Relaxed surfaces of SrMo2Se2O11 (P-1)

Miller indices refer to the conventional cell with roughly a = 8.3 Å, b = 8.2 Å, c = 8.9 Å, alpha = 83.4°, beta = 66.5°, gamma = 67.9°. A slab's termination, or an adsorbate's site, needn't be the most stable one. Unless it was free, the lattice is the bulk crystal's, which may come from another functional.

A (100) slab (8 Mo, 44 O, 8 Se and 4 Sr atoms), relaxed in r2SCAN:
64
Lattice="8.1565 0 0 -1.0423 8.7967 0 0 0 28.0853" pbc="T T F"
O 0.204 0.676 7.68
O 2.825 8.138 7.699
Se 2.727 1.975 8.933
O 6.827 2.571 8.931
O 4.365 6.22 8.91
Se 0.319 6.812 8.914
Mo 7.648 1.081 9.163
Mo 3.553 7.709 9.169
O 5.08 8.793 9.173
O -0.304 5.366 9.436
O 3.34 3.427 9.452
O 1.833 6.704 9.75
O 1.206 2.075 9.762
O 3.506 0.834 9.987
O -0.457 7.969 9.961
Sr 5.603 4.397 10.182
Sr 1.525 4.397 11.12
O 3.58 7.945 11.344
O 7.595 0.834 11.353
O 5.898 6.74 11.496
O 5.283 2.066 11.567
O 7.424 3.426 11.847
O 3.787 5.342 11.805
Mo -0.557 7.71 12.129
Mo 3.566 1.053 12.163
O 0.993 8.781 12.181
O 0.246 6.214 12.338
Se 6.806 1.987 12.393
O 2.754 2.55 12.399
Se 4.39 6.781 12.366
O 4.311 0.665 13.647
O 6.869 8.1 13.621
O 5.91 5.242 14.438
O 2.31 6.603 14.464
O 7.467 3.357 15.687
Se 3.416 3.919 15.692
Se 4.789 7.922 15.719
O 0.777 8.489 15.747
Mo 6.656 4.854 15.923
O 0.03 5.922 15.905
Mo 1.58 6.993 15.956
O 2.798 2.481 16.238
O 6.434 0.565 16.281
O 4.939 3.841 16.519
O 3.281 7.964 16.589
O 2.626 5.073 16.732
O 5.6 6.758 16.741
Sr 0.541 1.51 16.965
Sr 4.619 1.509 17.903
O 6.716 5.072 18.098
O 1.48 6.734 18.124
O 0.859 3.831 18.324
O -0.81 7.999 18.335
O 2.37 0.541 18.65
O 6.881 2.48 18.633
Mo 2.574 4.825 18.922
O 4.099 5.911 18.912
Mo 5.627 6.994 18.916
O 3.395 3.336 19.154
Se 7.495 3.931 19.152
Se 0.704 7.891 19.171
O 4.815 8.483 19.175
O 1.861 5.23 20.405
O 6.354 6.565 20.386
